Relaxed structures: amorphous In38Sn38Mg24 oxide

A learned potential made each cell by melting and quenching, and DFT then relaxed it at 0 K.

A cell of the glass, with its volume free (In14Mg9O60Sn15), relaxed in r2SCAN+rVV10:
98
Lattice="10.7621 0 0 0 10.7621 0 0 0 10.7621" pbc="T T T"
O 5.782 4.472 0.131
Sn 6.277 6.413 0.128
Mg 8.428 0.172 0.264
O 8.144 7.203 0.305
O 9.78 9.449 0.33
O 1.581 10.735 0.279
Sn 7.447 3.199 0.35
O 4.98 7.898 0.436
Sn 9.819 5.503 0.522
O 4.255 0.229 0.666
In 0.912 8.715 0.874
O 2.947 3.082 1.113
O 8.723 1.877 1.194
O 5.902 2.187 1.432
Mg 2.477 1.191 1.522
O 7.083 10.158 1.501
O 0.023 3.979 1.626
O 8.151 4.673 1.592
O 0.346 6.681 1.599
O 3.475 5.667 1.751
O 2.862 8.795 1.789
In 4.749 3.878 2.049
O 6.16 6.521 2.242
Sn 5.456 0.3 2.318
Sn 4.244 7.416 2.298
In 1.79 4.639 2.435
In 7.423 8.339 2.444
Sn 9.963 2.387 2.618
O 1.053 1.716 2.994
O 0.555 9.001 3.023
O 3.505 0.649 3.166
O 8.75 6.82 3.218
O 5.31 9.003 3.198
Sn 10.631 7.248 3.535
In 7.725 5.028 3.638
O 3.299 3.789 3.723
O 5.961 3.979 3.829
In 2.477 9.645 3.828
O 9.323 0.914 3.871
O 9.366 3.619 4.041
O 6.178 0.728 4.109
O 0.933 5.663 4.247
Mg 2.561 2.071 4.28
O 3.338 7.588 4.277
O 8.06 9.03 4.343
Sn 7.882 0.131 4.981
O 6.25 6.83 5.026
Mg 0.009 1.057 5.145
Sn 5.099 8.411 5.215
Sn 4.64 4.063 5.349
O 1.175 10.288 5.353
O 10.242 7.651 5.514
Mg 2.213 6.465 5.581
O 1.141 2.568 5.732
In 10.482 4.3 5.699
O 8.489 5.242 5.723
In 8.143 7.304 5.729
O 3.833 9.955 5.661
Mg 5.233 0.692 5.837
O 3.956 2.162 5.8
O 3.439 5.255 6.297
O 7.093 1.535 6.391
O 6.386 9.701 6.358
O 9.44 10.73 6.409
Mg 7.591 3.624 6.553
Sn 0.095 9.195 6.578
O 5.868 4.329 6.884
O 1.663 7.791 7.054
O 9.323 2.942 7.195
O 4.654 7.788 7.159
In 2.505 2.164 7.318
O 0.595 5.155 7.438
In 3.139 9.218 7.635
O 8.206 7.982 7.694
Mg 4.787 5.793 7.753
O 1.985 0.16 7.887
In 8.337 1.061 8.002
Sn 6.281 8.708 8.197
O 10.567 9.453 8.522
O 3.955 2.511 8.83
In 10.416 3.709 8.777
Sn 1.443 6.507 8.84
O 4.731 9.934 8.915
O 3.263 5.63 9.03
O 6.157 6.798 8.951
O 1.271 2.416 9.055
O 7.599 9.902 9.295
Sn 0.67 0.407 9.385
Sn 9.054 8.395 9.531
O 9.653 1.188 9.567
O 7.04 1.848 9.622
O 10.323 6.876 9.649
In 5.116 1.153 9.814
O 2.142 8.245 9.763
O 8.805 4.306 9.942
In 2.808 3.867 9.996
O 0.911 4.916 10.153
Mg 3.668 9.235 10.689

A cell of the glass, with its volume free (In16Mg10O64Sn15), relaxed in r2SCAN+rVV10:
105
Lattice="10.9689 0 0 0 10.9689 0 0 0 10.9689" pbc="T T T"
O 10.345 3.04 0.077
In 10.522 7.926 0.062
O 3.359 9.777 0.132
In 6.842 8.958 0.246
O 0.761 6.025 0.341
O 8.985 9.484 0.338
Sn 3.388 7.824 0.401
In 5.63 5.383 0.615
O 2.308 3.5 0.683
Sn 10.089 4.94 0.829
O 3.467 5.804 0.811
O 1.508 0.808 0.999
O 7.008 0.83 1.207
O 1.411 8.492 1.255
Mg 4.009 2.474 1.642
Mg 7.602 2.777 1.65
O 5.699 3.649 1.775
O 8.466 4.549 1.922
O 9.741 6.948 1.906
Sn 2.544 10.281 1.932
In 0.353 2.172 2.028
In 8.889 10.724 1.993
O 6.577 6.529 2.118
Mg 2.226 4.857 2.252
O 3.834 8.314 2.32
O 6.568 9.296 2.267
O 0.29 4.212 2.443
O 3.928 0.652 2.508
O 9.299 1.778 2.53
O 10.732 10.049 2.78
In 5.879 0.235 2.957
In 0.434 7.802 3.053
Sn 8.257 6.068 3.225
O 3.409 3.547 3.287
Sn 5.498 7.834 3.275
O 1.699 6.267 3.541
O 1.129 1.439 3.914
In 5.42 3.933 3.947
O 8.034 10.853 3.939
O 6.28 1.973 4.032
O 2.291 9.761 3.977
Mg 0.185 4.726 4.364
O 4.857 6.205 4.432
O 9.854 6.245 4.475
O 7.325 7.53 4.472
O 7.286 4.848 4.611
Sn 0.518 10.544 4.595
In 8.988 1.672 4.687
O 5.25 9.316 4.686
O 10.954 8.603 4.945
In 2.698 2.449 4.993
O 9.8 3.551 5.142
In 2.913 6.088 5.247
In 7.509 9.462 5.291
O 1.744 4.426 5.487
O 3.904 0.698 5.646
Mg 6.351 6.273 5.815
Sn 3.534 9.743 5.783
O 10.361 0.521 5.949
O 4.609 3.314 5.955
Sn 9.861 7.429 6.123
In 5.791 1.529 6.212
O 7.779 2.157 6.321
Sn 8.342 4.062 6.397
O 2.947 7.869 6.354
O 1.57 10.091 6.633
O 6.588 10.609 6.746
O 8.762 8.903 6.824
O 1.75 2.315 6.875
O 8.77 6.028 7.115
O 6.61 4.808 7.166
O 3.681 5.463 7.294
O 0.365 6.724 7.252
Mg 2.005 4.15 7.411
O 6.019 7.437 7.409
Sn 0.817 0.786 7.529
O 4.206 9.435 7.899
Sn 4.961 4.001 8
Mg 4.117 7.24 7.962
In 1.449 8.329 7.977
O 9.286 3.745 8.184
Sn 6.267 9.313 8.151
O 5.608 2.102 8.34
Mg 10.283 5.458 8.478
In 7.412 6.308 8.811
O 2.248 0.486 8.928
O 0.894 4.533 8.939
O 10.478 0.867 8.977
O 3.302 3.676 9.152
O 10.898 8.886 9.24
Mg 9.297 10.077 9.247
O 7.69 8.429 9.294
O 8.028 0.662 9.387
Sn 9.174 2.328 9.533
O 2.708 7.164 9.468
Mg 3.891 10.657 9.503
O 5.803 5.163 9.557
O 5.821 10.331 9.861
O 9.256 6.059 10.14
Sn 6.304 1.394 10.202
Sn 2.244 5.1 10.227
In 2.353 1.964 10.277
O 7.533 2.985 10.589
O 4.391 1.52 10.825
O 5.349 7.537 10.79

A cell of the glass, with its volume free (In14Mg9O60Sn15), relaxed in r2SCAN+rVV10:
98
Lattice="10.7733 0 0 0 10.7733 0 0 0 10.7733" pbc="T T T"
In 2.617 6.964 0.009
Sn 9.967 9.651 0.25
O 4.989 2.172 0.407
O 3.922 5.32 0.394
Mg 7.41 8.322 0.441
O 5.896 9.832 0.443
O 2.351 2.962 0.841
O 10.641 0.645 0.968
O 3.259 10.551 1.032
O 6.85 4.773 1.097
O 10.16 3.593 1.174
Sn 5.435 6.206 1.323
O 3.829 7.777 1.523
O 7.186 1.346 1.721
O 1.505 6.237 1.7
O 0.499 8.894 1.655
O 8.906 6.798 1.807
O 8.521 9.59 1.766
Sn 3.482 1.623 1.866
Mg 6.278 3.047 1.852
Sn 8.768 4.775 1.884
Mg 1.161 4.106 2.053
O 6.394 7.773 2.12
In 4.978 9.394 2.413
Sn 10.748 7.162 2.735
Sn 0.639 10.701 2.767
O 4.69 2.834 3.02
Sn 8.102 0.36 3.102
O 1.857 1.44 3.119
O 10.366 5.158 3.142
O 7.797 3.668 3.197
O 4.718 5.793 3.241
In 2.923 6.924 3.28
O 4.274 0.288 3.459
In 7.868 7.923 3.503
O 9.892 0.647 3.916
O 2.017 4.032 3.917
O 6.854 9.8 4.021
O 9.749 8.241 4.101
Mg 3.963 4.239 4.167
O 1.376 9.575 4.191
O 4.217 8.366 4.26
O 1.216 6.909 4.473
O 7.497 1.526 4.737
In 5.398 1.64 4.661
Mg 1.977 2.253 4.923
In 0.396 4.931 5.065
Mg 5.152 6.739 5.089
Sn 7.881 3.621 5.166
In 3.121 9.873 5.232
O 5.919 3.901 5.317
O 6.991 7.331 5.276
O 9.043 5.171 5.55
Mg 0.184 8.536 5.6
O 3.676 5.578 5.73
O 3.845 2.649 5.887
O 0.338 2.775 5.917
Mg 9.609 1.302 5.994
In 6.228 9.203 6.063
O 4.943 0.11 6.166
O 2.246 0.734 6.376
Mg 8.143 6.489 6.743
O 1.864 8.815 6.773
O 10.066 10.291 6.786
O 8.41 2.698 6.881
O 4.695 7.877 6.851
Sn 4.699 4.374 6.981
O 1.06 5.253 7.047
O 9.835 7.597 7.161
In 2.566 6.875 7.334
O 6.331 5.576 7.392
Sn 4.052 1.345 7.623
Sn 0.93 3.311 7.785
O 7.184 8.54 7.818
Sn 1.146 10.537 7.842
O 2.871 2.997 8.304
O 5.432 3.013 8.276
Sn 9.105 9.114 8.296
O 0.288 1.527 8.539
In 7.572 3.795 8.479
O 3.947 5.622 8.474
Sn 5.501 7.104 8.546
O 8.497 5.595 8.553
In 10.384 6.146 8.818
O 2.857 0.181 8.862
O 5.398 0.37 8.895
O 1.432 6.915 9.179
O 0.242 9.508 9.268
O 0.065 4.074 9.362
O 3.887 8.199 9.448
O 8.562 10.563 9.713
O 8.055 2.565 10.039
In 3.767 3.564 10.139
O 9.107 8.015 10.099
Sn 4.184 10.039 10.104
O 6.247 6.987 10.345
In 6.835 0.901 10.428
In 10.133 2.275 10.368

A cell of the glass, with its volume free (In16Mg10O64Sn15), relaxed in r2SCAN+rVV10:
105
Lattice="11.0208 0 0 0 11.0208 0 0 0 11.0208" pbc="T T T"
O 7.668 0.261 0.247
O 2.247 5.361 0.234
In 7.11 2.557 0.338
O 8.598 4.058 0.256
O 2.054 0.477 0.436
In 9.684 10.848 0.365
O 3.487 3.01 0.514
In 1.268 2.378 0.618
O 5.196 6.39 0.677
O 9.105 8.703 0.673
O 10.645 6.234 0.871
O 1.052 8.325 0.962
O 6.231 8.93 1.315
O 7.95 6.2 1.591
O 4.871 1.084 1.702
Sn 9.671 4.724 1.738
Sn 1.498 6.488 1.671
O 3.454 9.764 1.83
Sn 1.495 10.088 1.84
O 0.386 3.756 1.867
O 5.855 3.853 1.957
O 10.782 10.927 2.09
In 6.661 11.007 2.16
O 7.685 1.85 2.265
Sn 8.033 8.112 2.281
Mg 6.091 5.764 2.449
Mg 4.122 2.895 2.496
O 3.289 6.929 2.469
Sn 4.659 8.505 2.704
O 2.382 1.955 2.965
Mg 3.64 0.317 3.126
O 8.246 9.94 3.116
Mg 1.535 3.716 3.518
O 8.897 4.32 3.519
O 0.903 5.816 3.499
O 6.346 7.525 3.465
Sn 6.989 3.148 3.561
O 5.336 10.336 3.75
O 1.883 10.374 3.815
O 9.433 7.747 3.896
O 3.387 4.412 3.97
O 5.217 2.389 4.445
O 6.312 4.908 4.381
Mg 1.077 1.052 4.486
In 2.841 6.468 4.516
O 3.939 8.295 4.609
O 0.415 2.903 4.861
Mg 10.774 6.741 4.936
Sn 9.243 9.487 4.876
O 8.13 2.382 5.007
Sn 9.717 3.609 5.359
In 5.805 8.936 5.44
O 1.412 7.679 5.505
Mg 2.48 9.561 5.494
Sn 4.68 4.215 5.568
O 10.358 10.974 5.62
Mg 7.392 5.767 5.809
O 7.579 10.05 5.816
O 2.493 0.923 5.904
O 9.439 5.524 6.027
In 4.647 1.052 6.053
O 3.896 5.941 6.245
In 8.322 0.969 6.511
O 6.695 7.404 6.538
O 4.375 10.072 6.494
O 9.814 8.495 6.798
O 4.085 2.913 7.037
O 6.201 4.643 7.021
O 9.432 2.755 7.133
O 6.371 1.259 7.294
O 1.117 5.396 7.311
In 2.078 7.279 7.482
O 1.659 9.495 7.461
In 2.14 1.959 7.704
Mg 5.094 6.324 7.823
Sn 10.789 10.197 7.764
Mg 10.232 5.917 7.91
In 7.92 8.334 7.98
O 0.254 1.101 8.131
O 8.849 10.763 8.164
In 5.97 3.062 8.37
O 3.853 7.81 8.441
In 3.598 9.873 8.433
O 3.394 0.859 8.892
O 6.444 9.42 8.888
O 3.604 5.088 9.024
Sn 10.039 2.551 9.065
In 7.06 0.284 9.246
O 6.442 6.831 9.22
O 8.005 2.308 9.301
O 10.441 4.504 9.262
Sn 1.511 4.97 9.292
O 0.838 6.966 9.298
O 9.099 6.99 9.262
O 1.538 2.99 9.475
O 10.709 9.681 9.771
O 5.628 1.65 10.061
O 6.089 4.205 10.166
In 5.444 8.238 10.404
O 4.278 9.932 10.399
In 7.621 5.737 10.454
Sn 10.525 7.834 10.545
Sn 3.968 0.863 10.888
O 10.387 1.75 10.859
Sn 4.26 4.794 10.887

A cell of the glass, with its volume free (In14Mg9O60Sn15), relaxed in r2SCAN+rVV10:
98
Lattice="10.691 0 0 0 10.691 0 0 0 10.691" pbc="T T T"
O 8.122 1.639 0.085
Mg 4.579 2.928 0.113
In 8.928 7.855 0.079
O 0.093 6.652 0.172
Sn 6.596 0.119 0.396
Mg 6.666 5.521 0.367
O 4.886 9.75 0.41
Sn 1.307 7.998 0.964
In 9.865 4.94 1.102
Sn 1.548 2.725 1.193
O 0.049 1.091 1.335
O 5.378 1.534 1.281
In 3.58 0.28 1.519
O 3.344 3.728 1.452
In 3.586 5.726 1.706
O 10.312 8.827 1.748
O 7.787 7.367 1.765
O 5.612 5.182 1.946
O 4.384 7.712 1.933
O 7.641 10.581 2.125
In 8.64 1.806 2.278
O 2.129 9.549 2.323
O 8.477 3.922 2.517
O 0.719 4.011 2.596
O 1.999 6.97 2.561
O 2.358 1.685 2.715
In 6.135 7.092 2.948
Sn 0.36 10.411 2.889
Mg 6.538 3.99 3.101
O 9.986 6.216 3.128
Mg 8.959 8.101 3.218
Mg 3.652 3.161 3.452
O 4.362 10.512 3.552
O 10.026 1.388 3.772
In 3.4 8.439 3.78
O 7.088 1.906 3.867
O 2.96 4.965 3.934
Sn 1.145 5.775 3.93
In 6.451 10.54 3.894
O 7.083 8.59 4.223
O 9.83 9.494 4.228
O 7.044 5.646 4.253
In 0.975 2.552 4.393
Sn 8.905 5.077 4.434
O 5.243 3.702 4.59
O 1.431 0.128 4.719
O 4.791 7.084 4.786
O 2.934 2.463 5.193
O 0.104 4.45 5.156
Sn 3.333 0.531 5.324
Mg 4.22 5.281 5.38
O 1.374 7.157 5.396
O 9.013 6.845 5.589
In 10.194 0.174 5.716
Sn 6.55 2.649 5.66
O 5.63 0.72 5.838
O 8.411 3.588 5.755
O 3.55 9.295 5.77
In 6.863 7.357 5.969
O 0.142 1.988 6.297
Sn 10.529 7.385 6.831
Mg 3.127 7.74 6.883
Sn 10.198 3.644 7.108
O 6.922 9.296 7.096
O 10.282 9.42 7.13
O 3.59 5.812 7.239
O 3.518 0.789 7.449
O 6.777 5.865 7.375
O 6.042 3.046 7.491
O 10.428 5.561 7.731
Sn 5.258 10.353 7.651
O 1.368 3.646 7.969
O 8.594 0.924 8.149
O 1.481 7.659 8.055
O 4.301 8.722 8.312
In 5.197 5.016 8.439
O 8.962 7.6 8.37
Sn 8.531 9.567 8.362
O 8.824 3.637 8.546
Mg 8.47 5.681 8.497
Sn 2.508 2.12 8.613
O 1.012 0.82 8.71
In 1.913 5.562 8.715
Mg 1.096 9.517 8.827
Sn 7.301 2.433 8.979
O 5.942 0.838 9.173
O 3.641 3.712 9.19
O 10.032 9.668 9.818
In 10.098 1.153 9.974
O 6.241 3.805 10.047
O 5.424 6.546 9.976
O 7.41 9.274 10.052
Sn 4.197 8.078 10.246
O 8.443 5.697 10.448
O 2.345 9.116 10.374
O 2.763 6.497 10.531
O 2.816 1.624 10.626
O 0.159 3.37 10.613

A cell of the glass, with its volume free (In16Mg10O64Sn15), relaxed in r2SCAN+rVV10:
105
Lattice="10.9121 0 0 0 10.9121 0 0 0 10.9121" pbc="T T T"
Mg 8.833 5.919 0.113
O 3.292 9.752 0.134
O 8.094 7.714 0.258
Sn 6.139 4.161 0.393
Mg 1.462 10.749 0.515
In 8.645 0.849 0.641
O 1.804 4.36 0.665
O 5.681 8.614 0.73
O 0.223 9.19 0.697
O 5.067 6.086 0.833
In 0.182 3.085 0.948
O 2.322 7.153 1.068
Sn 5.076 10.487 1.158
O 4.333 3.811 1.368
O 10.245 6.385 1.483
O 7.588 5.083 1.591
O 6.731 2.606 1.731
Mg 9.632 8.535 1.825
O 7.014 10.799 1.846
O 4.02 1.159 1.856
In 6.649 7.046 1.899
O 9.477 2.38 2.077
In 3.361 5.753 2.215
Mg 1.602 8.459 2.384
O 1.293 2.365 2.626
O 1.536 10.604 2.579
O 9.432 10.719 2.698
O 4.394 9.68 2.867
Sn 8.027 3.538 3.005
In 4.923 2.689 3.071
O 8.279 7.622 3.087
O 10.905 8.115 3.42
Sn 3.207 0.245 3.546
Sn 0.003 0.962 3.5
Sn 10.061 6.279 3.515
O 2.839 7.393 3.643
Sn 7.61 0.151 3.772
O 3.64 4.465 3.787
O 5.687 6.812 3.83
O 0.977 5.389 3.895
O 9.079 4.702 4.149
O 6.357 3.762 4.219
Mg 4.38 8.333 4.224
Sn 1.79 3.586 4.298
O 5.795 0.885 4.413
O 8.366 1.893 4.545
O 3.255 2.01 4.528
O 0.162 2.52 4.88
In 7.377 7.643 5.039
Mg 10.302 8.973 5.065
O 8.302 9.708 5.115
O 0.326 10.71 5.11
In 5.052 5.23 5.233
Mg 1.771 6.837 5.177
O 3.315 10.194 5.291
O 9.429 7.126 5.482
O 5.635 8.88 5.641
Mg 6.709 2.456 5.781
O 2.49 4.097 6.113
Mg 5.189 10.772 6.137
O 0.973 8.352 6.2
In 9.703 2.418 6.355
O 3.675 6.551 6.505
O 6.396 6.432 6.557
Sn 1.765 10.083 6.62
O 5.355 3.715 6.732
O 0.786 5.851 6.789
O 6.886 0.765 6.901
In 3.51 2.554 6.998
O 1.882 1.116 7.231
In 8.335 10.273 7.246
O 7.948 3.131 7.326
Sn 5.106 7.908 7.347
Sn 10.123 6.833 7.413
O 9.883 0.703 7.568
Mg 6.903 4.92 7.702
Sn 2.447 5.414 7.741
O 9.606 8.731 7.733
O 3.555 9.238 7.729
O 4.553 0.971 7.767
O 8.875 5.399 7.852
O 6.779 9.079 8.026
O 10.758 3.074 8.219
O 2.848 3.726 8.676
Sn 0.546 1.25 8.805
In 6.392 1.553 8.815
O 1.099 10.156 8.828
Sn 9.004 3.722 9.056
In 3.555 10.718 9.191
O 5.383 7.407 9.258
O 2.458 6.517 9.382
O 10.458 6.962 9.494
In 10.365 9.061 9.699
O 7.329 4.848 9.784
O 5.274 2.932 9.937
O 8.089 2.118 9.959
Sn 6.91 8.862 10.006
O 2.308 1.309 10.122
O 8.527 10.17 10.076
O 5.703 10.781 10.105
In 3.264 3.105 10.623
O 10.056 4.397 10.613
In 3.853 7.603 10.629
O 10.764 1.193 10.814
In 0.866 6.11 10.852
